Relaxed surfaces of ZnCd4O5 (Cmc21)

Miller indices refer to the conventional cell with roughly a = 3.3 Å, b = 32.8 Å, c = 4.7 Å. A slab's termination, or an adsorbate's site, needn't be the most stable one. Unless it was free, the lattice is the bulk crystal's, which may come from another functional.

A (001) slab (24 Cd, 30 O and 6 Zn atoms), relaxed in r2SCAN+rVV10 with the first 20 atoms held:
60
Lattice="3.2892 0 0 -1.6446 16.2406 0 0 0 26.6642" pbc="T T F"
Zn 1.645 15.266 11.945
Cd 1.645 2.321 12.057
O 0 4.016 12.096
Cd 1.645 5.645 12.091
O 0 7.306 12.092
Cd 1.645 8.951 12.092
O 0 10.617 12.093
Cd 1.645 12.25 12.087
O 0 14.002 12.135
O 0 0.876 12.342
Zn 0 0.974 14.322
Cd 0 13.92 14.435
O 1.645 2.239 14.513
Cd 0 3.991 14.465
O 1.645 5.624 14.47
Cd 0 7.29 14.47
O 1.645 8.935 14.47
Cd 0 10.596 14.469
O 1.645 12.224 14.474
O 1.645 15.365 14.719
Cd 1.645 2.378 7.306
O 0 4.025 7.409
Cd 1.645 5.667 7.386
O 0 7.316 7.374
Cd 1.645 8.941 7.381
O 0 10.631 7.362
Cd 1.645 12.213 7.405
O 0 14.025 7.403
O 0 0.883 7.466
Zn 1.645 15.228 7.572
Zn 0 1.024 9.55
O 1.645 2.209 9.722
Cd 0 4.016 9.748
O 1.645 5.63 9.725
Cd 0 7.292 9.748
O 1.645 8.941 9.716
Cd 0 10.567 9.75
O 1.645 12.227 9.732
Cd 0 13.858 9.764
O 1.645 15.373 9.829
Cd 1.645 2.336 16.822
O 0 4.026 16.805
Cd 1.645 5.646 16.844
O 0 7.299 16.811
Cd 1.645 8.953 16.84
O 0 10.602 16.806
Cd 1.645 12.261 16.849
Zn 1.645 15.253 16.791
O 0 13.975 16.864
O 0 0.906 17.027
Zn 0 0.973 19.048
O 1.645 2.27 19.248
Cd 0 3.971 19.179
O 1.645 5.615 19.195
Cd 0 7.275 19.177
O 1.645 8.91 19.182
Cd 0 10.58 19.18
O 1.645 12.179 19.17
Cd 0 13.895 19.242
O 1.645 15.32 19.225

A (1 11 0) slab (40 Cd, 50 O and 10 Zn atoms), relaxed in r2SCAN+rVV10 with the first 40 atoms held:
100
Lattice="4.755 0 0 0 24.311 0 0 0 25.3191" pbc="T T F"
O 1.206 0.272 10.68
Cd 3.506 0.327 10.741
O 3.791 22.449 10.764
Zn 1.016 22.514 10.837
Cd 1.159 2.666 10.885
O 3.545 2.683 10.904
O 1.164 4.981 11.001
Cd 3.54 4.995 11.017
Cd 1.163 7.318 11.142
O 3.541 7.328 11.154
O 1.164 9.64 11.268
Cd 3.541 9.651 11.279
Cd 1.163 11.974 11.405
O 3.542 11.988 11.421
O 1.168 14.285 11.518
Cd 3.536 14.302 11.537
Zn 3.394 18.765 11.585
Cd 1.129 16.641 11.681
O 3.584 16.696 11.742
O 1.413 18.831 11.658
O 1.206 22.135 12.877
Cd 3.506 22.19 12.938
O 3.791 20.001 12.961
Zn 1.016 20.067 13.035
Cd 1.159 0.218 13.082
O 3.545 0.235 13.101
O 1.164 2.533 13.198
Cd 3.54 2.547 13.214
Cd 1.163 4.87 13.34
O 3.541 4.88 13.351
O 1.164 7.193 13.465
Cd 3.541 7.203 13.477
Cd 1.163 9.526 13.602
O 3.542 9.54 13.618
O 1.168 11.838 13.716
Cd 3.536 11.855 13.734
Zn 3.394 16.317 13.782
Cd 1.129 14.194 13.878
O 3.584 14.249 13.939
O 1.413 16.383 13.855
O 1.473 23.964 7.165
Cd 1.034 21.908 7.498
O 3.59 21.775 7.557
Zn 3.328 23.654 7.571
Zn 1.032 0.923 8.496
O 3.809 0.864 8.537
O 1.207 2.913 8.599
Cd 3.521 3.009 8.564
Cd 1.162 5.217 8.698
O 3.547 5.239 8.668
O 1.165 7.501 8.806
Cd 3.542 7.516 8.827
O 3.542 9.806 8.943
Cd 1.164 9.802 8.953
O 1.164 12.101 9.057
Cd 3.541 12.105 9.093
Cd 1.162 14.402 9.21
O 3.542 14.415 9.215
O 1.17 16.688 9.287
Cd 3.534 16.692 9.348
Zn 3.415 21.06 9.429
Cd 1.122 18.962 9.483
O 1.394 21.145 9.489
O 3.592 19.019 9.588
O 3.785 17.593 15.119
Zn 1.009 17.722 15.123
O 1.204 19.741 15.054
Cd 3.498 19.772 15.14
Cd 1.153 22.089 15.274
O 3.541 22.09 15.3
O 1.162 0.064 15.391
Cd 3.537 0.073 15.403
Cd 1.162 2.395 15.521
O 3.54 2.385 15.525
O 1.163 4.738 15.63
Cd 3.54 4.714 15.645
Cd 1.164 7.146 15.928
O 3.542 7.2 15.935
O 1.17 9.474 15.926
Cd 3.541 9.501 15.919
O 3.58 11.809 16.026
Cd 1.149 11.701 16.066
Zn 3.41 13.842 16.098
O 1.417 13.874 16.129
Zn 0.939 15.448 17.039
O 1.217 17.383 17.144
Cd 3.481 17.36 17.311
O 3.817 15.216 17.367
Cd 1.144 19.668 17.47
O 3.537 19.658 17.528
O 1.158 21.926 17.602
Cd 3.532 21.931 17.615
Cd 1.159 24.211 17.727
Cd 3.538 2.157 17.849
O 3.537 24.208 17.76
O 1.161 2.163 17.855
Cd 1.162 4.413 17.97
O 3.539 4.393 17.952
Cd 3.539 6.603 18.119
O 1.162 6.601 18.156

A (170) slab (32 Cd, 40 O and 8 Zn atoms), relaxed in r2SCAN+rVV10:
80
Lattice="4.755 0 0 0 19.907 0 0 0 24.7322" pbc="T T F"
O 3.543 18.95 7.142
Cd 1.166 18.943 7.174
O 1.168 16.772 7.628
Cd 3.544 16.805 7.596
O 1.45 8.697 7.915
Cd 1.166 14.576 8.038
O 3.551 14.615 7.99
Zn 3.33 8.547 8.284
Cd 3.527 12.435 8.358
Cd 1.108 6.633 8.468
O 1.209 12.35 8.455
O 3.596 6.653 8.622
O 1.161 4.374 8.731
O 3.803 10.319 8.707
Cd 3.523 4.377 8.772
Zn 1.04 10.353 8.754
Cd 1.158 2.16 9.084
O 3.539 2.178 9.111
Cd 3.542 19.748 9.283
O 1.164 19.786 9.258
Cd 1.167 17.343 9.871
O 3.544 17.366 9.885
O 1.169 15.056 10.329
Cd 3.545 15.073 10.315
Zn 3.382 6.721 10.692
O 1.397 6.837 10.676
Cd 1.165 12.777 10.739
O 3.553 12.821 10.724
O 1.21 10.425 10.929
Cd 3.515 10.546 10.97
Cd 1.117 4.703 11.108
O 3.575 4.778 11.173
O 1.167 2.39 11.396
Cd 3.535 2.426 11.398
O 3.771 8.424 11.42
Zn 1.009 8.498 11.479
Cd 1.165 0.136 11.688
O 3.544 0.148 11.665
O 1.167 17.776 12.105
Cd 3.544 17.773 12.127
Cd 1.167 15.449 12.605
O 3.544 15.446 12.627
Cd 3.543 13.179 13.044
O 1.167 13.167 13.067
Zn 3.387 4.817 13.253
O 1.393 4.891 13.312
Cd 1.158 10.889 13.334
O 3.544 10.925 13.336
O 1.197 8.537 13.559
Cd 3.494 8.612 13.625
Cd 1.137 2.769 13.762
O 3.588 2.89 13.803
O 1.175 0.494 14.008
Cd 3.543 0.538 13.994
Zn 1.005 6.594 14.04
O 3.774 6.478 14.056
Cd 1.167 18.149 14.417
O 3.546 18.166 14.403
O 1.167 15.856 14.848
Cd 3.544 15.879 14.861
Cd 1.164 13.474 15.449
O 3.542 13.436 15.475
O 1.162 11.137 15.621
Cd 3.536 11.155 15.648
O 1.426 2.996 16.025
Zn 3.418 2.962 15.978
Cd 1.146 8.938 15.96
O 3.539 8.941 16.001
O 1.219 6.662 16.11
O 3.587 0.964 16.277
Cd 3.485 6.682 16.264
Cd 1.15 0.88 16.374
Zn 0.953 4.768 16.449
O 1.173 18.607 16.742
Cd 3.543 18.645 16.694
O 3.827 4.618 16.818
Cd 1.167 16.417 17.137
O 3.545 16.45 17.104
O 1.165 14.272 17.59
Cd 3.543 14.279 17.558

A (150) slab (32 Cd, 40 O and 8 Zn atoms), relaxed in r2SCAN+rVV10:
80
Lattice="4.755 0 0 0 18.2037 0 0 0 25.447" pbc="T T F"
Cd 1.166 10.765 7.231
O 3.561 10.804 7.167
Cd 1.157 18.163 7.3
O 3.536 18.155 7.275
O 1.452 5.076 7.907
Cd 3.537 8.755 7.864
O 1.221 8.68 8.021
O 1.162 16.087 8.046
Cd 3.539 16.095 8.005
Zn 3.327 4.97 8.324
Zn 1.045 6.779 8.636
O 3.809 6.757 8.587
Cd 1.165 13.988 8.713
O 3.543 14.015 8.72
Cd 1.097 3.175 8.844
O 3.597 3.202 9.008
O 1.172 11.807 9.228
Cd 3.525 0.918 9.342
O 1.16 0.952 9.316
Cd 3.547 11.781 9.255
Cd 1.169 9.518 10.132
O 3.557 9.567 10.127
Cd 1.161 16.895 10.22
O 3.54 16.944 10.249
O 1.212 7.187 10.756
Cd 3.516 7.331 10.77
O 1.166 14.654 10.949
Cd 3.543 14.687 10.921
Zn 3.384 3.534 11.019
O 1.389 3.637 10.999
O 3.763 5.306 11.58
Zn 1.001 5.374 11.639
Cd 1.168 12.462 11.604
O 3.545 12.468 11.569
Cd 1.112 1.59 11.72
O 3.57 1.669 11.759
O 1.169 10.255 12.277
Cd 3.545 10.267 12.296
O 1.167 17.58 12.394
Cd 3.535 17.607 12.425
Cd 1.158 8.025 13.022
O 3.544 8.053 13.053
Cd 1.167 15.365 13.151
O 3.546 15.378 13.17
O 1.193 5.76 13.688
Cd 3.49 5.839 13.727
Zn 3.378 2.055 13.808
Cd 3.545 13.171 13.843
O 1.386 2.123 13.867
O 1.168 13.164 13.878
O 3.767 3.792 14.448
Zn 1.007 3.895 14.428
Cd 1.166 10.946 14.526
O 3.543 10.979 14.498
Cd 1.138 0.098 14.677
O 3.589 0.242 14.691
O 1.162 8.688 15.198
Cd 3.538 8.738 15.227
O 1.179 16.066 15.32
Cd 3.547 16.114 15.315
Cd 1.148 6.511 16.105
O 3.537 6.477 16.131
O 3.55 13.825 16.219
Cd 1.17 13.851 16.192
O 1.219 4.227 16.439
Cd 3.475 4.254 16.603
O 1.166 11.617 16.727
Cd 3.543 11.644 16.734
Zn 3.423 0.65 16.811
O 1.431 0.672 16.86
Zn 0.95 2.459 17.123
Cd 1.162 9.538 17.442
O 3.539 9.546 17.401
O 3.599 16.952 17.426
O 3.83 2.353 17.54
Cd 1.159 16.877 17.583
Cd 3.534 7.47 18.147
O 1.159 7.478 18.172
Cd 3.544 14.868 18.216
O 1.183 14.829 18.28
